Relaxed point defects in Zr2GeN (P63/mmc)

Each is one defect in a periodic cell, named by the atoms that it adds and removes. Nearby atoms may have rearranged, and its site needn't be the most stable one. Unless it was free, the lattice is the bulk crystal's, which may come from another functional.

One interstitial Mn atom (Ge18MnN18Zr36, net moment 1.8 μB), relaxed in r2SCAN with the lattice free:
73
Lattice="9.9184 0.0399 0 4.9243 -8.5294 0 0 0 -13.5855" pbc="T T T"
N 8.168 -8.451 -13.55
N 14.782 -8.427 -13.475
N 6.529 -5.614 -13.55
N 13.113 -5.574 -13.514
N 4.89 -2.766 -13.548
N 11.494 -2.77 -13.514
Zr 6.53 -7.506 -12.254
Zr 9.81 -7.503 -12.347
Zr 13.1 -7.494 -12.276
Zr 4.877 -4.658 -12.282
Zr 8.172 -4.666 -12.347
Zr 11.449 -4.666 -12.287
Zr 3.245 -1.831 -12.282
Zr 6.539 -1.814 -12.34
Zr 9.825 -1.821 -12.276
Ge 4.842 -6.554 -10.194
Ge 11.399 -6.597 -10.194
Ge 8.219 -6.53 -10.194
Ge 3.2 -3.742 -10.194
Ge 6.546 -3.698 -10.194
Ge 9.751 -3.743 -10.194
Ge 1.585 -0.914 -10.194
Ge 4.911 -0.865 -10.194
Ge 8.126 -0.898 -10.194
Zr 6.53 -7.506 -8.135
Zr 13.1 -7.494 -8.113
Zr 4.877 -4.658 -8.107
Zr 11.449 -4.666 -8.102
Zr 3.245 -1.831 -8.107
Zr 9.825 -1.821 -8.113
Zr 9.81 -7.503 -8.042
Zr 8.172 -4.666 -8.042
Zr 6.539 -1.814 -8.049
N 14.782 -8.427 -6.913
N 13.113 -5.574 -6.874
N 11.494 -2.77 -6.874
N 8.168 -8.451 -6.839
N 11.459 -8.457 -6.787
N 6.529 -5.614 -6.839
N 9.793 -5.621 -6.782
N 4.89 -2.766 -6.841
N 8.17 -2.761 -6.787
Zr 4.851 -6.593 -5.679
Zr 1.556 -0.886 -5.679
Zr 11.485 -6.542 -5.553
Zr 3.188 -3.749 -5.633
Zr 9.842 -3.697 -5.554
Zr 8.239 -0.832 -5.555
Zr 8.109 -6.594 -5.46
Zr 6.498 -3.722 -5.483
Zr 4.866 -0.894 -5.483
Mn 5.697 -7.986 -3.402
Ge 13.204 -7.375 -3.402
Ge 9.97 -7.331 -3.402
Ge 6.026 -5.572 -3.402
Ge 8.402 -4.614 -3.402
Ge 11.632 -4.559 -3.402
Ge 4.534 -2.971 -3.402
Ge 9.981 -1.791 -3.402
Ge 6.775 -1.678 -3.402
Ge 3.027 -0.379 -3.402
Zr 8.109 -6.594 -1.344
Zr 11.485 -6.542 -1.25
Zr 6.498 -3.722 -1.32
Zr 4.866 -0.894 -1.32
Zr 3.188 -3.749 -1.17
Zr 9.842 -3.697 -1.25
Zr 8.239 -0.832 -1.248
Zr 4.851 -6.593 -1.125
Zr 1.556 -0.886 -1.125
N 11.459 -8.457 -0.016
N 9.793 -5.621 -0.022
N 8.17 -2.761 -0.016
